Relaxed structures from a DFT study of these cases:
- a Ge dangling bond (backed by two Ge and one O) with B in place of the Ge near the interface of Al2O3 on Ge(001)
- a Ge dangling bond (backed by two Ge and one O) near the interface of Al2O3 on Ge(001)

They can include metastable forms and reference structures, such as a clean host or a free molecule. Learned potentials proposed many of the starting structures, and made any amorphous part.

A periodic cell (Al52BGe95H3O90), relaxed in r2SCAN:
241
Lattice="11.3521 0 0 0 11.3521 0 0.9681 0.4424 29.8057" pbc="T T T"
O 8.524 8.752 0.08
Ge 5.016 10.581 0.418
Ge 2.059 1.96 0.525
Ge 4.395 4.235 0.485
Ge 7.478 1.43 0.682
Ge 10.593 4.889 0.73
Ge 1.076 6.549 0.812
Ge 7.462 7.453 0.83
Ge 9.879 9.715 0.873
Ge 3.357 0.33 1.895
Ge 5.978 2.945 1.917
Ge 0.298 3.047 1.917
Ge 3.077 5.751 1.958
Ge 5.832 8.811 1.973
Ge 8.851 5.866 2.102
Ge 0.242 8.482 2.074
Ge 8.776 0.077 2.185
Ge 1.756 10.138 3.218
Ge 4.468 7.272 3.332
Ge 10.283 1.571 3.386
Ge 7.339 4.425 3.368
Ge 4.638 1.61 3.503
Ge 1.756 4.322 3.468
Ge 7.334 10.017 3.539
Ge 10.189 7.244 3.624
Ge 0.365 0.155 4.775
Ge 8.802 2.995 4.782
Ge 5.937 5.874 4.779
Ge 3.088 8.706 4.762
Ge 5.985 0.147 4.912
Ge 3.162 2.963 4.905
Ge 0.314 5.763 4.88
Ge 8.773 8.664 4.972
Ge 1.701 7.271 6.235
Ge 10.255 10.126 6.248
Ge 1.733 1.541 6.289
Ge 7.418 1.587 6.273
Ge 10.211 4.377 6.266
Ge 4.559 4.451 6.252
Ge 7.345 7.219 6.306
Ge 4.519 10.076 6.251
Ge 3.141 0.131 7.702
Ge 8.844 0.178 7.684
Ge 0.28 2.969 7.679
Ge 5.977 3.018 7.664
Ge 8.799 5.803 7.688
Ge 3.132 5.863 7.659
Ge 0.284 8.676 7.668
Ge 5.939 8.675 7.683
Ge 4.563 1.584 9.098
Ge 10.236 1.574 9.13
Ge 1.703 4.43 9.075
Ge 7.392 4.396 9.111
Ge 10.22 7.243 9.099
Ge 4.533 7.265 9.096
Ge 1.7 10.086 9.093
Ge 7.394 10.098 9.083
Ge 6.017 0.195 10.524
Ge 11.67 0.163 10.521
Ge 3.095 2.987 10.499
Ge 8.8 2.978 10.531
Ge 5.965 5.846 10.477
Ge 11.65 5.834 10.537
Ge 3.102 8.668 10.494
Ge 8.807 8.675 10.511
Ge 4.527 4.437 11.861
Ge 10.241 4.362 11.937
Ge 7.379 7.23 11.915
Ge 4.518 10.116 11.851
Ge 10.236 10.12 11.912
Ge 1.672 1.602 11.988
Ge 7.433 1.581 12.017
Ge 1.704 7.301 11.966
Ge 5.942 8.723 13.241
Ge 5.924 3.063 13.304
Ge 3.094 5.792 13.313
Ge 8.833 5.802 13.303
Ge 3.155 11.522 13.33
Ge 11.602 8.72 13.377
Ge 8.944 11.529 13.424
Ge 11.561 2.942 13.479
Ge 7.393 10.082 14.639
Ge 4.614 1.56 14.737
Ge 7.473 4.32 14.749
Ge 10.274 7.149 14.742
Ge 4.589 7.209 14.669
Ge 1.588 4.505 14.786
Ge 1.602 10.277 14.827
Ge 10.12 1.655 15.136
B 11.839 6.103 15.683
Ge 3.203 8.807 15.878
Ge 6.426 0.51 15.969
Ge 6.312 6.048 15.986
Ge 8.648 8.531 16.022
Ge 3.034 2.908 16.069
Ge 7.933 2.475 16.368
Ge 0.553 0.485 16.578
O 7.49 7.239 16.683
O 0.91 6.675 16.771
O 1.755 1.933 17.079
O 6.382 3.14 17.366
O 3.749 9.425 17.364
O 9.141 9.478 17.38
H 5.945 11.565 17.379
O 3.58 3.56 17.637
O 5.776 5.85 17.701
O 8.699 2.308 18.059
O 11.738 10.992 18.072
O 6.531 9.161 18.197
Al 5.237 4.222 18.38
Al 0.85 6.655 18.527
Al 6.61 7.346 18.527
Al 1.824 3.127 18.575
Al 4.853 9.238 18.685
O 1.642 5.039 18.823
Al 7.048 2.408 18.973
O 11.397 3.011 19
O 1.253 8.247 19.01
Al 8.366 9.357 18.983
O 5.78 1.267 19.212
Al 11.717 9.711 19.319
O 10.68 6.128 19.36
O 8.131 7.561 19.402
Al 9.854 2.187 19.548
O 5.03 7.699 19.522
O 6.597 3.947 19.72
O 4.356 4.774 19.814
O 10.084 9.122 19.824
O 4.485 10.4 19.95
Al 11.191 4.526 20.065
O 7.718 10.638 20.056
O 2.497 2.984 20.217
Al 6.047 11.308 20.24
Al 2.696 4.909 20.32
Al 9.767 7.4 20.333
O 8.094 1.866 20.351
O 10.256 0.663 20.558
O 9.763 3.694 20.712
O 1.368 10.633 20.665
Al 5.613 4.418 21.125
O 2.944 6.561 21.069
Al 3.107 10.461 21.088
Al 4.511 7.485 21.223
O 1.061 4.929 21.304
Al 8.556 11.64 21.36
Al 11.628 0.389 21.63
Al 8.389 3.091 21.619
O 5.652 6.128 21.663
O 11.173 7.356 21.711
O 8.773 6.956 21.828
Al 2.717 2.37 21.865
Al 1.397 6.582 21.93
O 3.449 0.634 22.019
O 3.516 8.968 21.993
O 6.276 11.525 22.01
O 4.559 3.293 22.056
O 6.25 8.51 22.101
O 0.966 1.852 22.308
O 7.244 4.195 22.337
Al 7.065 6.972 22.28
O 8.805 1.645 22.583
O 8.507 10.313 22.683
Al 4.906 0.586 23.071
Al 10.046 7.086 23.053
Al 6.765 9.853 23.117
O 11.277 10.853 23.144
O 2.566 3.226 23.49
O 1.723 6.686 23.591
Al 4.287 3.447 23.806
Al 3.855 9.043 23.752
O 5.109 10.359 23.866
Al 0.889 2.666 24.039
O 7.375 6.423 23.952
Al 9.764 10.227 23.978
Al 7.104 4.567 24.098
O 10.386 5.765 24.228
O 10.008 8.433 24.181
O 4.825 1.819 24.316
Al 8.861 1.813 24.293
O 10.292 2.873 24.427
O 4.441 7.582 24.39
O 5.297 4.755 24.524
O 7.37 2.744 24.579
O 2.588 9.994 24.633
Al 1.049 10.888 24.55
Al 12.133 5.902 24.726
O 7.139 9.101 24.841
O 1.315 1.21 25.046
O 9.028 11.546 25.003
O 0.873 4.216 25.18
Al 9.936 4.382 25.39
Al 4.904 6.324 25.439
Al 7.644 7.446 25.374
O 11.217 10.049 25.583
O 8.157 4.699 25.671
Al 10.723 8.236 25.943
Al 5.173 1.458 26.058
O 12.021 6.957 26.144
O 6.576 11.716 26.184
Al 7.304 3.229 26.335
Al 6.42 9.957 26.276
O 9.047 7.621 26.413
Al 3.244 10.124 26.36
O 3.722 0.559 26.453
O 6.343 6.865 26.475
Al 2.122 1.42 26.747
O 2.768 3.074 26.655
O 3.772 5.86 26.719
Al 8.393 11.66 26.741
O 5.655 2.969 26.827
O 8.509 2.131 26.921
Al 0.914 3.819 26.956
O 10.452 4.037 27.048
O 2.757 8.488 26.965
O 4.878 9.583 26.962
O 1.696 10.953 27.227
Al 2.148 6.813 27.271
O 7.914 9.944 27.332
Al 11.267 10.556 27.437
O 11.939 2.146 27.485
Al 3.47 4.326 27.61
O 9.983 11.725 27.585
O 10.716 8.889 27.659
Al 10.142 2.259 27.767
O 1.779 5.066 27.867
Al 8.985 8.65 27.947
Al 6.399 6.813 28.282
Al 3.886 8.601 28.434
O 6.244 5.177 28.879
O 8.007 7.446 28.905
H 5.538 10.542 28.87
O 2.613 1.35 29
O 2.557 7.308 28.974
Al 2.139 11.029 28.996
O 5.255 7.781 29.075
H 10.977 5.06 29.163
O 11.774 10.785 29.305
O 9.617 2.594 29.433
O 3.959 3.765 29.368
O 3.299 9.905 29.458
O 7.318 0.753 29.664

A periodic cell (Al52BGe95H3O90, charge -2), relaxed in r2SCAN:
241
Lattice="11.3521 0 0 0 11.3521 0 0.9681 0.4424 29.8057" pbc="T T T"
O 8.533 8.767 0.071
Ge 5.032 10.599 0.429
Ge 2.072 1.97 0.528
Ge 4.404 4.244 0.485
Ge 7.492 1.443 0.688
Ge 10.607 4.908 0.743
Ge 1.09 6.566 0.816
Ge 7.474 7.47 0.839
Ge 9.889 9.729 0.872
Ge 3.372 0.35 1.901
Ge 5.993 2.964 1.92
Ge 0.314 3.062 1.921
Ge 3.093 5.769 1.96
Ge 5.849 8.833 1.982
Ge 8.864 5.888 2.11
Ge 0.257 8.504 2.074
Ge 8.794 0.094 2.19
Ge 1.769 10.164 3.224
Ge 4.484 7.293 3.337
Ge 10.299 1.592 3.394
Ge 7.352 4.447 3.374
Ge 4.654 1.632 3.508
Ge 1.772 4.342 3.472
Ge 7.353 10.038 3.548
Ge 10.206 7.268 3.629
Ge 0.383 0.181 4.785
Ge 8.817 3.019 4.787
Ge 5.953 5.898 4.787
Ge 3.103 8.73 4.761
Ge 6.003 0.173 4.919
Ge 3.181 2.99 4.913
Ge 0.332 5.791 4.885
Ge 8.793 8.689 4.982
Ge 1.721 7.303 6.239
Ge 1.75 1.571 6.299
Ge 7.435 1.615 6.28
Ge 10.226 4.408 6.268
Ge 4.575 4.48 6.262
Ge 7.363 7.246 6.316
Ge 4.532 10.102 6.254
Ge 10.275 10.154 6.259
Ge 3.162 0.163 7.712
Ge 8.861 0.208 7.691
Ge 0.3 3.011 7.686
Ge 5.994 3.046 7.673
Ge 8.822 5.834 7.7
Ge 3.145 5.894 7.666
Ge 0.309 8.706 7.675
Ge 5.956 8.707 7.689
Ge 4.58 1.62 9.116
Ge 10.255 1.614 9.128
Ge 7.406 4.429 9.12
Ge 1.722 4.467 9.094
Ge 4.546 7.3 9.101
Ge 10.251 7.276 9.108
Ge 1.723 10.12 9.106
Ge 7.411 10.13 9.091
Ge 0.341 0.215 10.521
Ge 6.026 0.219 10.536
Ge 3.111 3.022 10.522
Ge 8.819 3.012 10.537
Ge 5.976 5.88 10.482
Ge 3.128 8.708 10.512
Ge 8.828 8.704 10.51
Ge 11.681 5.881 10.557
Ge 10.263 4.399 11.941
Ge 4.528 4.494 11.883
Ge 7.382 7.28 11.909
Ge 4.546 10.149 11.886
Ge 10.259 10.166 11.893
Ge 1.705 1.62 12.018
Ge 7.443 1.615 12.022
Ge 1.734 7.344 11.993
Ge 5.943 3.109 13.306
Ge 8.824 5.838 13.28
Ge 5.93 8.709 13.273
Ge 8.958 0.203 13.418
Ge 3.178 5.901 13.368
Ge 11.681 8.853 13.368
Ge 3.139 11.506 13.381
Ge 11.59 2.984 13.485
Ge 10.302 7.259 14.606
Ge 7.399 10.107 14.621
Ge 4.613 1.599 14.716
Ge 7.468 4.377 14.772
Ge 1.611 4.595 14.76
Ge 4.481 7.444 14.81
Ge 1.842 10.099 14.956
Ge 10.181 1.633 15.128
B 11.567 5.966 15.653
Ge 6.434 0.548 15.934
Ge 6.246 6.138 15.913
Ge 3.017 2.948 16.044
Ge 8.661 8.537 15.992
Ge 7.995 2.477 16.329
Ge 0.65 0.403 16.488
Ge 2.705 8.27 16.477
O 7.503 7.245 16.66
O 11.378 6.069 16.925
O 1.74 1.955 17.052
H 5.954 11.554 17.332
O 6.383 3.138 17.369
O 9.162 9.431 17.393
O 3.646 9.396 17.479
O 3.573 3.578 17.626
O 5.783 5.855 17.667
O 11.698 10.998 18.033
O 8.704 2.3 18.06
O 6.536 9.156 18.192
Al 5.243 4.233 18.337
Al 1.806 3.117 18.549
Al 0.64 6.513 18.48
Al 6.613 7.332 18.484
Al 4.843 9.232 18.664
O 1.619 5.024 18.824
O 1.064 8.15 18.801
Al 7.037 2.401 18.943
O 11.396 2.98 19.049
Al 8.338 9.332 18.967
O 5.762 1.276 19.237
Al 11.657 9.672 19.215
O 8.109 7.54 19.418
Al 9.844 2.152 19.539
O 10.61 6.043 19.528
O 5.054 7.689 19.521
O 6.621 3.938 19.736
O 4.366 4.775 19.796
O 10.058 9.106 19.849
O 4.513 10.376 19.975
O 7.709 10.611 20.06
O 2.503 2.975 20.194
Al 11.178 4.455 20.152
Al 6.048 11.3 20.232
O 8.08 1.824 20.333
Al 2.696 4.908 20.281
Al 9.728 7.388 20.357
O 10.248 0.629 20.561
O 1.366 10.569 20.618
O 9.758 3.62 20.77
O 2.926 6.563 21.04
Al 5.603 4.413 21.103
Al 3.108 10.437 21.059
Al 4.503 7.467 21.191
O 1.086 4.886 21.341
Al 8.558 11.612 21.342
Al 11.64 0.336 21.592
Al 8.335 3.053 21.597
O 5.633 6.114 21.682
Al 2.714 2.358 21.835
O 11.193 7.36 21.756
Al 1.402 6.552 21.938
O 8.764 6.961 21.865
O 3.436 0.614 22.008
O 4.551 3.285 22.043
O 3.51 8.95 21.989
O 6.271 11.5 22.017
O 6.244 8.499 22.122
O 0.968 1.81 22.286
Al 7.049 6.961 22.29
O 7.231 4.178 22.351
O 8.757 1.615 22.576
O 8.509 10.295 22.683
Al 4.894 0.568 23.057
Al 10.051 7.083 23.066
Al 6.762 9.855 23.107
O 11.284 10.825 23.132
O 2.56 3.196 23.477
O 1.766 6.636 23.599
Al 3.863 9.029 23.739
Al 4.28 3.435 23.787
O 5.105 10.351 23.876
Al 0.886 2.639 24.011
O 7.356 6.409 23.966
Al 9.765 10.217 23.967
Al 7.098 4.551 24.101
O 10.391 5.759 24.235
O 10.003 8.426 24.198
O 4.826 1.809 24.3
Al 8.853 1.797 24.275
O 10.289 2.852 24.409
O 4.444 7.582 24.412
O 5.288 4.737 24.528
Al 1.053 10.871 24.534
O 7.369 2.726 24.591
O 2.592 9.979 24.626
Al 12.142 5.884 24.724
O 7.142 9.097 24.845
O 1.314 1.193 25.035
O 9.037 11.537 25.001
O 0.867 4.193 25.168
Al 9.944 4.362 25.377
Al 4.912 6.311 25.439
Al 7.646 7.443 25.376
O 11.233 10.04 25.585
O 8.165 4.682 25.669
Al 10.726 8.228 25.946
Al 5.181 1.453 26.04
O 12.026 6.949 26.139
O 6.583 11.71 26.177
Al 7.311 3.216 26.34
Al 6.424 9.953 26.273
Al 3.252 10.116 26.348
O 3.729 0.554 26.436
O 9.048 7.616 26.422
O 6.349 6.856 26.479
O 2.772 3.067 26.646
Al 2.128 1.411 26.729
O 3.78 5.852 26.721
Al 8.401 11.653 26.738
O 5.66 2.956 26.825
O 8.51 2.119 26.937
Al 0.919 3.805 26.945
O 10.456 4.019 27.037
O 2.762 8.483 26.957
O 4.883 9.581 26.962
O 1.711 10.951 27.223
Al 2.155 6.807 27.267
O 7.918 9.943 27.332
Al 11.281 10.55 27.433
O 11.947 2.133 27.477
Al 3.471 4.319 27.607
O 9.994 11.716 27.576
O 10.725 8.883 27.658
Al 10.15 2.248 27.767
O 1.779 5.058 27.852
Al 8.992 8.653 27.954
Al 6.412 6.812 28.285
Al 3.892 8.598 28.426
O 6.264 5.177 28.878
O 8.013 7.454 28.912
H 5.548 10.556 28.883
O 2.626 1.354 29.002
O 2.564 7.302 28.967
Al 2.152 11.035 28.994
O 5.26 7.778 29.066
H 10.999 5.086 29.171
O 11.785 10.788 29.295
O 9.637 2.591 29.431
O 3.967 3.776 29.356
O 3.306 9.903 29.446
O 7.335 0.767 29.661

A periodic cell (Al52BGe95H3O90, charge -1, net moment 1 μB), relaxed in r2SCAN:
241
Lattice="11.3521 0 0 0 11.3521 0 0.9681 0.4424 29.8057" pbc="T T T"
O 8.529 8.76 0.073
Ge 5.021 10.593 0.42
Ge 2.063 1.965 0.524
Ge 4.399 4.241 0.486
Ge 7.483 1.439 0.683
Ge 10.597 4.901 0.732
Ge 1.081 6.559 0.813
Ge 7.466 7.463 0.833
Ge 9.884 9.724 0.871
Ge 3.361 0.341 1.896
Ge 5.983 2.956 1.918
Ge 0.301 3.056 1.915
Ge 3.082 5.761 1.958
Ge 5.837 8.824 1.973
Ge 8.853 5.878 2.103
Ge 0.246 8.494 2.073
Ge 8.781 0.086 2.185
Ge 1.759 10.153 3.219
Ge 4.472 7.285 3.332
Ge 10.286 1.583 3.387
Ge 7.341 4.438 3.37
Ge 4.641 1.622 3.503
Ge 1.759 4.332 3.467
Ge 7.339 10.028 3.54
Ge 10.191 7.256 3.623
Ge 0.368 0.169 4.778
Ge 8.804 3.008 4.783
Ge 5.939 5.887 4.781
Ge 3.09 8.719 4.76
Ge 5.988 0.16 4.913
Ge 3.165 2.976 4.906
Ge 0.316 5.777 4.878
Ge 8.777 8.676 4.974
Ge 1.702 7.288 6.232
Ge 1.734 1.558 6.292
Ge 7.419 1.602 6.273
Ge 10.211 4.394 6.264
Ge 4.558 4.467 6.254
Ge 7.346 7.234 6.309
Ge 4.519 10.091 6.25
Ge 10.258 10.141 6.25
Ge 3.143 0.148 7.705
Ge 8.844 0.193 7.683
Ge 0.282 2.992 7.679
Ge 5.977 3.033 7.665
Ge 8.802 5.82 7.691
Ge 3.127 5.88 7.656
Ge 0.288 8.691 7.669
Ge 5.939 8.692 7.684
Ge 4.564 1.603 9.105
Ge 10.236 1.593 9.122
Ge 7.388 4.414 9.111
Ge 1.703 4.451 9.081
Ge 4.525 7.284 9.091
Ge 10.225 7.261 9.102
Ge 1.703 10.102 9.097
Ge 7.394 10.116 9.085
Ge 6.011 0.206 10.53
Ge 11.673 0.19 10.514
Ge 3.094 3.007 10.507
Ge 8.797 2.991 10.525
Ge 5.952 5.864 10.469
Ge 11.656 5.86 10.544
Ge 3.105 8.689 10.503
Ge 8.806 8.691 10.51
Ge 10.239 4.377 11.927
Ge 4.516 4.468 11.87
Ge 7.351 7.261 11.9
Ge 4.521 10.134 11.871
Ge 10.238 10.148 11.898
Ge 1.681 1.609 11.996
Ge 7.429 1.599 12.017
Ge 1.709 7.325 11.98
Ge 5.922 3.086 13.302
Ge 3.125 5.846 13.342
Ge 8.794 5.812 13.259
Ge 5.923 8.723 13.267
Ge 11.626 8.79 13.369
Ge 3.139 11.516 13.357
Ge 8.943 11.545 13.419
Ge 11.566 2.959 13.468
Ge 10.25 7.195 14.626
Ge 7.391 10.098 14.634
Ge 4.607 1.579 14.727
Ge 4.516 7.328 14.742
Ge 7.458 4.351 14.755
Ge 1.585 4.543 14.762
Ge 1.703 10.201 14.884
Ge 10.145 1.652 15.127
B 11.652 6.019 15.636
Ge 6.266 6.094 15.947
Ge 6.426 0.533 15.952
Ge 8.652 8.529 15.998
Ge 3.018 2.93 16.053
Ge 2.914 8.534 16.228
Ge 7.959 2.481 16.345
Ge 0.593 0.449 16.524
O 7.485 7.246 16.668
O 11.755 6.396 16.861
O 1.744 1.945 17.062
O 6.385 3.139 17.368
O 9.172 9.435 17.379
O 3.803 9.522 17.355
H 5.957 11.577 17.363
O 3.576 3.568 17.629
O 5.783 5.852 17.686
O 11.722 10.998 18.048
O 8.708 2.308 18.056
O 6.569 9.169 18.207
Al 5.246 4.226 18.358
Al 0.759 6.588 18.534
Al 6.621 7.344 18.5
Al 1.823 3.122 18.563
Al 4.877 9.265 18.659
O 1.643 5.031 18.835
O 1.211 8.209 18.882
Al 7.053 2.405 18.957
O 11.404 2.998 19.029
Al 8.369 9.343 18.97
O 5.787 1.266 19.226
Al 11.711 9.69 19.257
O 8.131 7.546 19.412
Al 9.856 2.171 19.543
O 10.657 6.084 19.463
O 5.038 7.711 19.497
O 6.615 3.942 19.726
O 4.368 4.774 19.805
O 10.095 9.105 19.827
O 4.519 10.391 19.968
Al 11.195 4.486 20.122
O 7.737 10.624 20.062
O 2.509 2.975 20.206
Al 6.069 11.303 20.241
O 8.098 1.846 20.342
Al 2.707 4.902 20.308
Al 9.754 7.394 20.35
O 10.264 0.648 20.56
O 1.382 10.601 20.635
O 9.768 3.658 20.747
Al 5.618 4.42 21.113
O 2.941 6.562 21.052
Al 3.123 10.452 21.072
Al 4.511 7.482 21.186
O 1.086 4.902 21.335
Al 8.575 11.627 21.354
Al 11.648 0.36 21.609
Al 8.368 3.072 21.61
O 5.654 6.132 21.656
O 11.198 7.358 21.741
Al 2.724 2.363 21.852
Al 1.412 6.563 21.944
O 8.779 6.962 21.851
O 3.454 0.625 22.015
O 4.561 3.297 22.05
O 3.523 8.959 21.987
O 6.288 11.515 22.018
O 6.262 8.514 22.106
O 0.977 1.829 22.298
O 7.242 4.189 22.341
Al 7.065 6.974 22.282
O 8.79 1.632 22.581
O 8.523 10.305 22.686
Al 4.911 0.578 23.065
Al 10.059 7.086 23.063
Al 6.777 9.858 23.113
O 11.293 10.837 23.136
O 2.57 3.21 23.486
O 1.762 6.656 23.603
Al 3.87 9.036 23.742
Al 4.29 3.442 23.797
O 5.116 10.356 23.871
Al 0.895 2.652 24.027
O 7.37 6.419 23.956
Al 9.778 10.224 23.976
Al 7.107 4.562 24.098
O 10.398 5.763 24.233
O 10.015 8.43 24.192
O 4.834 1.816 24.308
Al 8.865 1.806 24.286
O 10.298 2.864 24.419
O 4.453 7.584 24.402
O 5.3 4.748 24.525
Al 1.061 10.88 24.542
O 7.377 2.739 24.582
O 2.599 9.986 24.628
Al 12.147 5.892 24.729
O 7.149 9.1 24.843
O 1.321 1.202 25.043
O 9.04 11.543 25.003
O 0.877 4.203 25.176
Al 9.947 4.373 25.384
Al 4.913 6.319 25.439
Al 7.65 7.445 25.374
O 11.231 10.047 25.583
O 8.167 4.694 25.668
Al 10.73 8.232 25.946
Al 5.183 1.456 26.049
O 12.028 6.954 26.144
O 6.586 11.714 26.178
Al 7.313 3.225 26.335
Al 6.428 9.956 26.273
O 3.732 0.556 26.444
O 9.053 7.618 26.418
Al 3.255 10.12 26.353
O 6.351 6.86 26.477
Al 2.131 1.415 26.742
O 2.775 3.071 26.653
O 3.78 5.857 26.72
Al 8.402 11.657 26.739
O 5.664 2.963 26.824
O 8.516 2.127 26.925
Al 0.922 3.811 26.953
O 10.459 4.029 27.043
O 2.766 8.486 26.96
O 4.887 9.583 26.963
O 1.709 10.951 27.225
Al 2.157 6.811 27.27
O 7.921 9.945 27.331
Al 11.278 10.555 27.435
O 11.947 2.139 27.483
Al 3.475 4.324 27.61
O 9.992 11.722 27.582
O 10.725 8.889 27.658
Al 10.15 2.255 27.767
O 1.784 5.062 27.861
Al 8.992 8.653 27.95
Al 6.408 6.813 28.283
Al 3.892 8.6 28.431
O 6.254 5.178 28.879
O 8.012 7.45 28.907
H 5.544 10.552 28.871
O 2.624 1.351 28.996
O 2.561 7.307 28.971
Al 2.149 11.03 28.995
O 5.26 7.78 29.071
H 10.986 5.077 29.162
O 11.783 10.787 29.299
O 9.627 2.595 29.431
O 3.964 3.77 29.363
O 3.307 9.904 29.454
O 7.323 0.764 29.66
